Relaxed point defects in SrZn7O8 (Cm)

Each is one defect in a periodic cell, named by the atoms that it adds and removes. Nearby atoms may have rearranged, and its site needn't be the most stable one. Unless it was free, the lattice is the bulk crystal's, which may come from another functional.

One O vacancy (O31Sr4Zn28), loosely relaxed in r2SCAN:
63
Lattice="-5.2665 6.5394 5.6972 5.2665 6.5394 -5.6972 -5.4588 6.5394 -5.8745" pbc="T T T"
Zn -0.286 11.602 -8.664
O -1.022 9.864 -8.039
Zn -2.369 13.08 -7.853
Zn -2.962 9.835 -7.769
Zn -2.963 16.328 -7.764
Sr -5.115 13.076 -6.123
Sr 0.078 9.753 -6.01
O -2.768 13.08 -5.877
O -3.008 6.541 -5.828
O -3.474 9.822 -5.805
O -3.469 16.339 -5.799
Zn -0.223 6.549 -5.726
O 1.878 6.537 -5.716
O 2.392 9.808 -5.735
Zn -0.2 13.077 -5.598
O -6.125 11.433 -4.853
O -6.122 14.723 -4.851
Zn -2.785 8.201 -4.766
O -6.131 8.257 -4.818
Zn -2.688 11.388 -4.791
Zn -2.693 14.769 -4.79
O -6.133 17.899 -4.81
O -0.823 8.1 -4.707
Zn 2.637 8.137 -4.686
O -0.735 11.46 -4.713
Zn -5.441 11.388 -3.055
Zn -5.439 14.779 -3.053
Zn -5.556 8.021 -2.974
O -3.516 4.861 -2.875
Zn -0.065 4.962 -2.943
Zn -0.063 8.127 -2.942
O -3.519 8.213 -2.878
O -3.431 11.363 -2.913
Zn -0.051 11.451 -2.909
O -3.432 14.791 -2.912
O 1.932 5.012 -2.789
O 1.935 8.073 -2.786
O -6.29 9.759 -2.347
O -0.938 13.081 -2.264
O -0.94 6.543 -2.172
Zn -7.895 13.084 -2.077
Zn -2.552 3.299 -2.002
Zn -2.875 6.537 -1.957
Zn -2.553 9.774 -2.002
O -5.905 13.082 -2.018
Zn -2.885 13.077 -1.99
O -0.562 3.293 -1.925
O -0.562 9.79 -1.916
Sr -5.192 9.859 -0.318
O -3.434 6.536 -0.007
O -2.877 9.803 -0.039
Zn -0.111 3.288 0.061
Zn -0.104 9.792 0.07
Zn -8.048 11.422 0.935
Zn -2.625 4.944 0.994
Zn -2.622 8.128 0.991
O -6.006 8.157 0.979
O -6.086 11.529 0.986
Zn -2.631 11.473 1.008
Zn -5.322 8.171 2.782
O -3.32 4.968 2.895
O -3.322 8.117 2.892
Sr -5.133 6.529 5.494

One O vacancy (O31Sr4Zn28, charge +2), loosely relaxed in r2SCAN:
63
Lattice="-5.2665 6.5394 5.6972 5.2665 6.5394 -5.6972 -5.4588 6.5394 -5.8745" pbc="T T T"
Zn -0.193 11.387 -8.724
O -1.053 9.805 -7.971
Zn -2.991 9.818 -7.825
Zn -2.67 13.036 -7.744
O -0.626 13.081 -7.702
Zn -3.04 16.361 -7.725
Sr 0.154 9.847 -6.006
O -3.492 9.837 -5.824
O 2.461 9.817 -5.765
O -2.96 13.071 -5.814
O -3.442 16.353 -5.765
Zn -0.141 6.537 -5.738
O 1.908 6.524 -5.73
Zn -0.225 13.082 -5.702
Zn -5.471 16.34 -5.739
Zn -2.577 8.264 -5.279
O -6.142 8.244 -4.854
Zn 2.6 8.132 -4.751
O -6.1 11.392 -4.822
Zn -2.722 11.408 -4.78
Zn -2.722 14.738 -4.779
O -6.144 14.787 -4.804
O -6.16 17.904 -4.805
O -0.758 8.127 -4.744
O -0.779 11.492 -4.738
Zn -5.941 8.164 -3.006
Zn -5.432 11.426 -3.031
Zn -0.013 11.529 -2.991
Zn -5.459 14.75 -3.014
O -3.457 4.773 -2.89
Zn -0.082 4.963 -2.942
Zn -0.091 8.177 -2.937
O -3.425 11.334 -2.882
O -3.459 14.775 -2.908
O 1.903 4.99 -2.796
O 1.945 8.097 -2.818
O -6.343 9.855 -2.299
O -1.001 6.583 -2.235
O -0.953 13.064 -2.235
Zn -7.871 13.051 -2.128
Zn -2.494 3.18 -2.026
O -5.893 13.075 -2.002
Zn -2.885 13.121 -1.996
O -0.527 3.28 -1.948
O -0.448 9.85 -1.883
Zn -2.307 10.272 -1.753
Zn -2.776 6.154 -1.742
Sr -5.22 9.83 -0.273
Sr 0.186 6.573 -0.209
O -8.24 13.046 -0.17
Zn -0.127 3.288 0.026
O -3.39 6.514 0.034
O -2.903 9.818 -0.007
Zn -7.977 11.419 0.927
Zn -2.586 4.893 1.049
O -6.041 8.107 0.978
Zn -2.623 8.142 1.016
Zn -2.646 11.496 1.045
O -6.04 11.555 0.979
Zn -5.324 8.13 2.755
O -3.322 4.966 2.884
O -3.332 8.087 2.895
Sr -5.101 6.514 5.484

One O vacancy (O31Sr4Zn28, charge +1, atomic moments summing to 0.6 μB), loosely relaxed in r2SCAN:
63
Lattice="-5.2665 6.5394 5.6972 5.2665 6.5394 -5.6972 -5.4588 6.5394 -5.8745" pbc="T T T"
Zn -0.144 11.28 -8.818
O -1.041 9.791 -8.019
Zn -2.594 13.082 -7.86
Zn -2.982 9.813 -7.769
Zn -2.984 16.344 -7.768
Sr -5.208 13.074 -6.078
Sr 0.062 9.783 -5.996
O -2.847 13.082 -5.918
O -2.995 6.541 -5.833
O -3.465 9.812 -5.802
O 2.376 9.817 -5.752
O -3.469 16.344 -5.802
Zn -0.186 6.536 -5.741
O 1.893 6.535 -5.735
Zn -2.737 8.196 -4.794
O -6.163 8.268 -4.85
O -6.118 11.388 -4.823
Zn -2.719 11.414 -4.813
Zn -2.722 14.745 -4.807
O -6.116 14.762 -4.829
O -6.161 17.885 -4.85
O -0.792 8.084 -4.724
Zn 2.607 8.141 -4.727
O -0.771 11.469 -4.685
Zn -5.408 8.34 -3.122
Zn -5.433 11.44 -3.03
Zn -5.428 14.716 -3.036
O -3.476 4.853 -2.897
Zn -0.075 4.964 -2.946
Zn -0.079 8.122 -2.949
O -3.475 8.228 -2.888
O -3.43 11.375 -2.925
Zn -0.069 11.435 -2.883
O -3.43 14.79 -2.921
O 1.931 4.982 -2.818
O 1.93 8.099 -2.822
O -6.309 9.823 -2.319
O -0.946 6.541 -2.185
O -0.922 13.075 -2.24
Zn -7.905 13.083 -2.082
Zn -2.54 3.275 -1.999
Zn -2.877 6.537 -1.966
Zn -2.544 9.817 -1.996
O -5.919 13.079 -2.009
Zn -2.863 13.082 -2.002
O -0.556 3.307 -1.919
O -0.56 9.774 -1.922
Sr -5.205 9.821 -0.294
Zn -0.083 3.294 0.034
O -3.377 6.534 0.003
O -2.889 9.799 -0.05
Zn -0.089 9.781 0.028
Zn -5.308 6.536 0.337
Zn -7.998 11.422 0.895
Zn -2.607 4.906 1.017
O -6.04 8.14 1.018
Zn -2.605 8.16 1.013
O -6.054 11.526 0.974
Zn -2.653 11.474 0.977
Zn -5.338 8.18 2.821
O -3.34 4.971 2.888
O -3.34 8.109 2.885
Sr -5.112 6.538 5.512
